Relaxed structures: P4/nmm PbClF(001) on R-3m KSmS2(0001)

5 cells of PbClF(001) on 6 of KSmS2(0001), with [100] along [1-210]; the film is strained by +4.6% and +0.7% in the plane and −3.2% along its normal. The learned potential PET-MAD placed the film on the substrate, for up to three pairs of terminations. DFT then relaxed up to 6 Å on each side of the interface, with the rest of the substrate held and the rest of the film rigid, and the same atoms of each slab alone.

The interface (30 Cl, 30 F, 18 K, 30 Pb, 36 S and 18 Sm atoms), relaxed in r2SCAN+rVV10:
162
Lattice="4.1143 0 0 0 21.3787 0 0 0 56" pbc="T T F"
K 2.057 3.595 6.663
K 2.057 10.722 6.663
K 2.057 17.848 6.663
S 4.114 2.396 8.473
S 2.056 5.921 8.519
S 4.114 9.523 8.473
S 2.056 13.048 8.519
S 4.114 16.649 8.473
S 2.056 20.174 8.519
Sm 2.056 1.159 9.911
Sm 2.056 8.286 9.911
Sm 2.056 15.412 9.911
Sm 4.11 4.771 9.976
Sm 4.11 11.898 9.976
Sm 4.11 19.024 9.976
S 4.113 0.022 11.397
S 2.056 3.542 11.397
S 4.113 7.148 11.397
S 2.056 10.668 11.397
S 4.113 14.274 11.397
S 2.056 17.794 11.397
K 0 2.375 13.515
K 2.057 5.939 13.515
K 0 9.502 13.515
K 2.057 13.065 13.515
K 0 16.628 13.515
K 2.057 20.191 13.515
S 2.057 1.188 15.64
S 0 4.751 15.64
S 2.057 8.314 15.64
S 0 11.877 15.64
S 2.057 15.44 15.64
S 0 19.003 15.64
Sm 0 0 17.158
Sm 2.057 3.563 17.158
Sm 0 7.126 17.158
Sm 2.057 10.689 17.158
Sm 0 14.252 17.158
Sm 2.057 17.816 17.158
S 0 2.375 18.676
S 2.057 5.939 18.676
S 0 9.502 18.676
S 2.057 13.065 18.676
S 0 16.628 18.676
S 2.057 20.191 18.676
K 2.057 1.188 20.801
K 0 4.751 20.801
K 2.057 8.314 20.801
K 0 11.877 20.801
K 2.057 15.44 20.801
K 0 19.003 20.801
S 2.059 3.588 22.909
S 0.002 7.103 22.928
S 2.06 10.709 22.904
S 0.002 14.239 22.9
S 2.058 17.833 22.893
S 0 21.36 22.899
Sm 0.002 2.356 24.399
Sm 0.003 9.486 24.408
Sm 0.001 16.611 24.399
Sm 2.057 20.209 24.444
Sm 2.06 5.961 24.486
Sm 2.06 13.099 24.451
S 2.058 1.189 25.9
S 2.06 8.343 25.928
S 0.004 11.879 25.929
S 2.058 15.471 25.909
S 4.114 18.989 25.93
S 0.003 4.72 25.962
K 2.063 3.47 27.79
K 2.065 10.71 27.774
K 2.055 17.838 27.787
Cl 0.034 2.544 30.312
Cl 0.033 10.978 30.347
Cl 0.038 6.689 30.428
Cl 0.041 15.368 30.382
Cl 0.041 19.449 30.352
Pb 2.097 0.091 31.374
Pb 2.097 8.598 31.432
Pb 2.096 13.011 31.436
Pb 2.098 4.449 31.524
Pb 2.099 17.202 31.544
F 0.039 0.225 32.784
F 2.095 2.358 32.834
F 2.094 10.976 32.831
F 0.037 13.062 32.823
F 0.037 4.488 32.907
F 2.096 6.663 32.889
F 0.037 8.774 32.862
F 2.097 15.169 32.879
F 0.04 17.322 32.937
F 2.098 19.535 32.852
Pb 0.037 10.883 34.245
Pb 0.038 2.313 34.274
Pb 0.039 15.143 34.347
Pb 0.04 19.46 34.3
Pb 0.038 6.626 34.351
Cl 2.096 0.236 35.284
Cl 2.096 4.512 35.284
Cl 2.096 8.787 35.284
Cl 2.096 13.063 35.284
Cl 2.096 17.339 35.284
Cl 0.03 2.377 37.386
Cl 0.03 6.652 37.386
Cl 0.03 10.928 37.386
Cl 0.03 15.204 37.386
Cl 0.03 19.48 37.386
Pb 2.09 0.237 38.388
Pb 2.09 4.513 38.388
Pb 2.09 8.788 38.388
Pb 2.09 13.064 38.388
Pb 2.09 17.34 38.388
F 0.037 0.237 39.821
F 2.089 2.373 39.813
F 0.037 4.513 39.821
F 2.089 6.649 39.813
F 0.037 8.788 39.821
F 2.089 10.924 39.813
F 0.037 13.064 39.821
F 2.089 15.2 39.813
F 0.037 17.34 39.821
F 2.089 19.476 39.813
Pb 0.034 2.375 41.246
Pb 0.034 6.651 41.246
Pb 0.034 10.927 41.246
Pb 0.034 15.202 41.246
Pb 0.034 19.478 41.246
Cl 2.096 0.236 42.25
Cl 2.096 4.512 42.25
Cl 2.096 8.787 42.25
Cl 2.096 13.063 42.25
Cl 2.096 17.339 42.25
Cl 0.03 2.377 44.352
Cl 0.03 6.652 44.352
Cl 0.03 10.928 44.352
Cl 0.03 15.204 44.352
Cl 0.03 19.48 44.352
Pb 2.084 0.194 45.378
Pb 2.084 4.47 45.378
Pb 2.084 8.746 45.378
Pb 2.084 13.022 45.378
Pb 2.084 17.297 45.378
F 0.029 0.262 46.812
F 2.091 2.365 46.807
F 0.029 4.537 46.812
F 2.091 6.64 46.807
F 0.029 8.813 46.812
F 2.091 10.916 46.807
F 0.029 13.089 46.812
F 2.091 15.192 46.807
F 0.029 17.364 46.812
F 2.091 19.468 46.807
Pb 0.008 2.21 48.268
Pb 0.008 6.486 48.268
Pb 0.008 10.762 48.268
Pb 0.008 15.038 48.268
Pb 0.008 19.313 48.268
Cl 2.093 0.33 49.313
Cl 2.093 4.606 49.313
Cl 2.093 8.881 49.313
Cl 2.093 13.157 49.313
Cl 2.093 17.433 49.313

The strained slab of P4/nmm PbClF(001) alone (30 Cl, 30 F and 30 Pb atoms), relaxed in r2SCAN+rVV10:
90
Lattice="4.1143 0 0 0 21.3787 0 0 0 32" pbc="T T F"
Cl 0.05 2.465 6.545
Cl 0.058 6.739 6.546
Cl 0.055 11.018 6.55
Cl 0.046 15.292 6.551
Cl 0.047 19.569 6.551
Pb 2.085 0.064 7.591
Pb 2.093 4.341 7.582
Pb 2.1 8.618 7.585
Pb 2.091 12.893 7.595
Pb 2.082 17.169 7.593
F 0.042 0.213 9.027
F 2.106 2.397 9.021
F 0.053 4.49 9.021
F 2.112 6.668 9.022
F 0.064 8.764 9.028
F 2.102 10.941 9.028
F 0.056 13.039 9.032
F 2.101 15.221 9.029
F 0.038 17.317 9.032
F 2.103 19.496 9.029
Pb 0.045 2.318 10.452
Pb 0.048 6.593 10.454
Pb 0.042 10.87 10.455
Pb 0.042 15.144 10.454
Pb 0.043 19.422 10.454
Cl 2.103 0.24 11.466
Cl 2.103 4.515 11.466
Cl 2.103 8.791 11.466
Cl 2.103 13.067 11.466
Cl 2.103 17.343 11.466
Cl 0.037 2.381 13.568
Cl 0.037 6.656 13.568
Cl 0.037 10.932 13.568
Cl 0.037 15.208 13.568
Cl 0.037 19.483 13.568
Pb 2.098 0.241 14.57
Pb 2.098 4.516 14.57
Pb 2.098 8.792 14.57
Pb 2.098 13.068 14.57
Pb 2.098 17.344 14.57
F 0.044 0.241 16.003
F 2.096 2.377 15.995
F 0.044 4.516 16.003
F 2.096 6.652 15.995
F 0.044 8.792 16.003
F 2.096 10.928 15.995
F 0.044 13.068 16.003
F 2.096 15.204 15.995
F 0.044 17.344 16.003
F 2.096 19.48 15.995
Pb 0.041 2.379 17.428
Pb 0.041 6.655 17.428
Pb 0.041 10.93 17.428
Pb 0.041 15.206 17.428
Pb 0.041 19.482 17.428
Cl 2.103 0.24 18.432
Cl 2.103 4.515 18.432
Cl 2.103 8.791 18.432
Cl 2.103 13.067 18.432
Cl 2.103 17.343 18.432
Cl 0.037 2.381 20.534
Cl 0.037 6.656 20.534
Cl 0.037 10.932 20.534
Cl 0.037 15.208 20.534
Cl 0.037 19.483 20.534
Pb 2.091 0.198 21.561
Pb 2.091 4.474 21.561
Pb 2.091 8.75 21.561
Pb 2.091 13.025 21.561
Pb 2.091 17.301 21.561
F 0.036 0.265 22.995
F 2.098 2.369 22.989
F 0.036 4.541 22.995
F 2.098 6.644 22.989
F 0.036 8.817 22.995
F 2.098 10.92 22.989
F 0.036 13.092 22.995
F 2.098 15.196 22.989
F 0.036 17.368 22.995
F 2.098 19.471 22.989
Pb 0.015 2.214 24.45
Pb 0.015 6.49 24.45
Pb 0.015 10.766 24.45
Pb 0.015 15.041 24.45
Pb 0.015 19.317 24.45
Cl 2.1 0.334 25.495
Cl 2.1 4.609 25.495
Cl 2.1 8.885 25.495
Cl 2.1 13.161 25.495
Cl 2.1 17.437 25.495
